Relaxed structures from a DFT study of CH3F adsorbed on Si(100)-(2×1), with one Cl on each dimer atom

They can include metastable forms and reference structures, such as a clean host or a free molecule. Learned potentials proposed many of the starting structures, and made any amorphous part.

A slab (CCl8FH19Si56), relaxed in r2SCAN+rVV10 with the first 32 atoms held:
85
Lattice="10.8715 0 0 0 10.8715 0 0 0 28" pbc="T T F"
H 0.805 0.805 5.004
H 6.24 0.804 5
H 1.913 1.913 5.004
H 7.35 1.914 5
H 3.523 3.523 5.004
H 8.958 3.522 5
H 4.63 4.63 5.004
H 10.068 4.632 5
H 0.804 6.24 5
H 6.241 6.241 5.004
H 7.348 7.348 5.004
H 1.914 7.35 5
H 3.522 8.958 5
H 8.959 8.959 5.004
H 4.632 10.068 5
H 10.066 10.066 5.004
Si 0 0 5.927
Si 5.436 0 5.927
Si 2.718 2.718 5.927
Si 8.154 2.718 5.927
Si 0 5.436 5.927
Si 5.436 5.436 5.927
Si 2.718 8.154 5.927
Si 8.154 8.154 5.927
Si 4.077 1.359 7.286
Si 9.513 1.359 7.286
Si 1.359 4.077 7.286
Si 6.795 4.077 7.286
Si 4.077 6.795 7.286
Si 9.513 6.795 7.286
Si 1.359 9.513 7.286
Si 6.795 9.513 7.286
Si 8.132 0.022 8.643
Si 5.458 2.696 8.643
Si 10.85 2.74 8.643
Si 8.176 5.414 8.643
Si 2.696 5.458 8.643
Si 0.022 8.132 8.643
Si 5.414 8.176 8.643
Si 2.74 10.85 8.643
Si 1.359 1.359 9.922
Si 4.077 4.077 9.922
Si 6.794 6.795 9.922
Si 9.513 9.513 9.922
Si 6.795 1.359 10.077
Si 9.513 4.077 10.077
Si 1.36 6.795 10.077
Si 4.077 9.513 10.077
Si 0 0 11.245
Si 2.718 2.718 11.243
Si 5.436 5.436 11.245
Si 8.154 8.154 11.243
Si 5.436 0 11.474
Si 8.153 2.718 11.474
Si 0 5.436 11.473
Si 2.719 8.154 11.474
Si 9.578 1.293 12.725
Si 4.013 1.426 12.724
Si 1.426 4.012 12.723
Si 6.729 4.142 12.725
Si 4.141 6.728 12.726
Si 9.448 6.861 12.722
Si 6.862 9.448 12.724
Si 1.293 9.577 12.725
Si 2.213 0.506 13.932
Si 0.502 2.217 13.937
Si 4.931 3.224 13.939
Si 3.219 4.934 13.941
Si 7.653 5.938 13.937
Si 5.943 7.648 13.933
Si 10.369 8.655 13.94
Si 8.659 10.367 13.939
Cl 2.709 0.014 15.873
Cl 0.01 2.712 15.873
Cl 5.428 2.726 15.874
Cl 2.705 5.431 15.87
Cl 8.149 5.445 15.872
Cl 5.453 8.145 15.874
Cl 10.865 8.139 15.868
Cl 8.163 10.864 15.874
H 2.781 8.155 17.305
C 2.487 8.009 18.345
F 1.55 6.983 18.402
H 2.032 8.919 18.738
H 3.352 7.725 18.946

A slab (CCl8FH19Si56), relaxed in r2SCAN+rVV10 with the first 32 atoms held:
85
Lattice="10.8715 0 0 0 10.8715 0 0 0 28" pbc="T T F"
H 0.805 0.805 5.004
H 6.24 0.804 5
H 1.913 1.913 5.004
H 7.35 1.914 5
H 3.523 3.523 5.004
H 8.958 3.522 5
H 4.63 4.63 5.004
H 10.068 4.632 5
H 0.804 6.24 5
H 6.241 6.241 5.004
H 7.348 7.348 5.004
H 1.914 7.35 5
H 3.522 8.958 5
H 8.959 8.959 5.004
H 4.632 10.068 5
H 10.066 10.066 5.004
Si 0 0 5.927
Si 5.436 0 5.927
Si 2.718 2.718 5.927
Si 8.154 2.718 5.927
Si 0 5.436 5.927
Si 5.436 5.436 5.927
Si 2.718 8.154 5.927
Si 8.154 8.154 5.927
Si 4.077 1.359 7.286
Si 9.513 1.359 7.286
Si 1.359 4.077 7.286
Si 6.795 4.077 7.286
Si 4.077 6.795 7.286
Si 9.513 6.795 7.286
Si 1.359 9.513 7.286
Si 6.795 9.513 7.286
Si 8.132 0.022 8.643
Si 5.458 2.696 8.643
Si 10.85 2.74 8.643
Si 8.175 5.414 8.643
Si 2.696 5.458 8.643
Si 0.022 8.132 8.643
Si 5.414 8.176 8.643
Si 2.74 10.85 8.643
Si 1.359 1.359 9.922
Si 4.077 4.077 9.922
Si 6.794 6.795 9.922
Si 9.513 9.513 9.922
Si 6.795 1.359 10.077
Si 9.513 4.077 10.077
Si 1.36 6.795 10.077
Si 4.077 9.513 10.077
Si 0 0 11.245
Si 2.718 2.718 11.243
Si 5.436 5.436 11.245
Si 8.154 8.154 11.243
Si 5.436 0.001 11.474
Si 8.153 2.718 11.474
Si 0 5.436 11.473
Si 2.719 8.154 11.474
Si 9.578 1.294 12.725
Si 4.013 1.427 12.724
Si 1.426 4.013 12.723
Si 6.729 4.142 12.725
Si 4.142 6.729 12.726
Si 9.448 6.861 12.722
Si 6.862 9.448 12.724
Si 1.293 9.577 12.725
Si 2.213 0.507 13.932
Si 0.502 2.217 13.937
Si 4.931 3.224 13.939
Si 3.219 4.934 13.942
Si 7.653 5.938 13.937
Si 5.943 7.649 13.933
Si 10.369 8.655 13.94
Si 8.659 10.367 13.939
Cl 2.71 0.015 15.873
Cl 0.009 2.712 15.873
Cl 5.429 2.726 15.874
Cl 2.706 5.431 15.87
Cl 8.149 5.445 15.872
Cl 5.455 8.146 15.874
Cl 10.864 8.139 15.868
Cl 8.162 10.864 15.874
H 2.792 8.147 17.302
C 2.467 8.032 18.336
F 1.556 6.983 18.402
H 1.974 8.943 18.679
H 3.317 7.795 18.976

A slab (CCl8FH19Si56), relaxed in r2SCAN+rVV10 with the first 32 atoms held:
85
Lattice="10.8715 0 0 0 10.8715 0 0 0 28" pbc="T T F"
H 0.805 0.805 5.004
H 6.24 0.804 5
H 1.913 1.913 5.004
H 7.35 1.914 5
H 3.523 3.523 5.004
H 8.958 3.522 5
H 4.63 4.63 5.004
H 10.068 4.632 5
H 0.804 6.24 5
H 6.241 6.241 5.004
H 7.348 7.348 5.004
H 1.914 7.35 5
H 3.522 8.958 5
H 8.959 8.959 5.004
H 4.632 10.068 5
H 10.066 10.066 5.004
Si 0 0 5.927
Si 5.436 0 5.927
Si 2.718 2.718 5.927
Si 8.154 2.718 5.927
Si 0 5.436 5.927
Si 5.436 5.436 5.927
Si 2.718 8.154 5.927
Si 8.154 8.154 5.927
Si 4.077 1.359 7.286
Si 9.513 1.359 7.286
Si 1.359 4.077 7.286
Si 6.795 4.077 7.286
Si 4.077 6.795 7.286
Si 9.513 6.795 7.286
Si 1.359 9.513 7.286
Si 6.795 9.513 7.286
Si 8.132 0.022 8.643
Si 5.458 2.696 8.643
Si 10.85 2.74 8.643
Si 8.175 5.415 8.643
Si 2.696 5.458 8.643
Si 0.022 8.133 8.643
Si 5.414 8.176 8.643
Si 2.74 10.85 8.643
Si 1.359 1.359 9.922
Si 4.077 4.077 9.922
Si 6.795 6.795 9.923
Si 9.512 9.513 9.923
Si 6.795 1.359 10.077
Si 9.513 4.077 10.077
Si 1.359 6.795 10.077
Si 4.077 9.513 10.077
Si 0 0 11.245
Si 2.718 2.718 11.243
Si 5.435 5.436 11.245
Si 8.154 8.154 11.245
Si 5.436 0 11.474
Si 8.153 2.718 11.474
Si 0 5.436 11.473
Si 2.718 8.154 11.474
Si 9.577 1.293 12.725
Si 4.011 1.425 12.724
Si 1.425 4.012 12.722
Si 6.73 4.143 12.725
Si 4.142 6.73 12.726
Si 9.447 6.86 12.725
Si 6.861 9.447 12.726
Si 1.293 9.578 12.726
Si 2.212 0.507 13.935
Si 0.501 2.218 13.937
Si 4.931 3.224 13.934
Si 3.219 4.934 13.94
Si 7.651 5.939 13.94
Si 5.94 7.65 13.939
Si 10.369 8.656 13.94
Si 8.658 10.368 13.939
Cl 2.709 0.013 15.875
Cl 0.011 2.723 15.87
Cl 5.43 2.725 15.872
Cl 2.716 5.413 15.875
Cl 8.15 5.442 15.873
Cl 5.44 8.145 15.874
Cl 10.867 8.158 15.873
Cl 8.164 10.867 15.874
H 2.8 2.825 17.533
C 2.363 2.885 18.53
F 1.481 3.959 18.567
H 1.81 1.972 18.753
H 3.142 3.049 19.275

A slab (CCl8FH19Si56), relaxed in r2SCAN+rVV10 with the first 32 atoms held:
85
Lattice="10.8715 0 0 0 10.8715 0 0 0 28" pbc="T T F"
H 0.805 0.805 5.004
H 6.24 0.804 5
H 1.913 1.913 5.004
H 7.35 1.914 5
H 3.523 3.523 5.004
H 8.958 3.522 5
H 4.63 4.63 5.004
H 10.068 4.632 5
H 0.804 6.24 5
H 6.241 6.241 5.004
H 7.348 7.348 5.004
H 1.914 7.35 5
H 3.522 8.958 5
H 8.959 8.959 5.004
H 4.632 10.068 5
H 10.066 10.066 5.004
Si 0 0 5.927
Si 5.436 0 5.927
Si 2.718 2.718 5.927
Si 8.154 2.718 5.927
Si 0 5.436 5.927
Si 5.436 5.436 5.927
Si 2.718 8.154 5.927
Si 8.154 8.154 5.927
Si 4.077 1.359 7.286
Si 9.513 1.359 7.286
Si 1.359 4.077 7.286
Si 6.795 4.077 7.286
Si 4.077 6.795 7.286
Si 9.513 6.795 7.286
Si 1.359 9.513 7.286
Si 6.795 9.513 7.286
Si 8.132 0.022 8.643
Si 5.457 2.696 8.643
Si 10.85 2.74 8.643
Si 8.175 5.414 8.643
Si 2.696 5.458 8.643
Si 0.022 8.132 8.643
Si 5.414 8.176 8.643
Si 2.74 10.85 8.643
Si 1.359 1.359 9.923
Si 4.077 4.077 9.923
Si 6.795 6.795 9.922
Si 9.513 9.513 9.922
Si 6.795 1.359 10.077
Si 9.513 4.077 10.077
Si 1.359 6.795 10.077
Si 4.077 9.513 10.078
Si 0 0 11.245
Si 2.718 2.718 11.245
Si 5.435 5.437 11.245
Si 8.154 8.155 11.243
Si 5.436 0 11.474
Si 8.154 2.718 11.473
Si 0.001 5.435 11.474
Si 2.718 8.153 11.475
Si 9.579 1.294 12.725
Si 4.011 1.424 12.726
Si 1.425 4.011 12.726
Si 6.728 4.141 12.723
Si 4.142 6.729 12.727
Si 9.447 6.86 12.724
Si 6.859 9.445 12.724
Si 1.294 9.578 12.726
Si 2.215 0.502 13.94
Si 0.504 2.213 13.939
Si 4.932 3.221 13.94
Si 3.221 4.933 13.939
Si 7.649 5.939 13.933
Si 5.938 7.65 13.942
Si 10.365 8.66 13.935
Si 8.654 10.371 13.936
Cl 2.714 0.003 15.873
Cl 8.154 -0.001 15.87
Cl 0.007 2.708 15.875
Cl 5.429 2.726 15.874
Cl 2.725 5.433 15.873
Cl 8.152 5.433 15.867
Cl 5.464 8.147 15.88
Cl 10.859 8.162 15.875
H 8.117 8.145 17.474
C 7.999 8.361 18.536
F 6.753 8.942 18.736
H 8.769 9.061 18.863
H 8.053 7.439 19.117
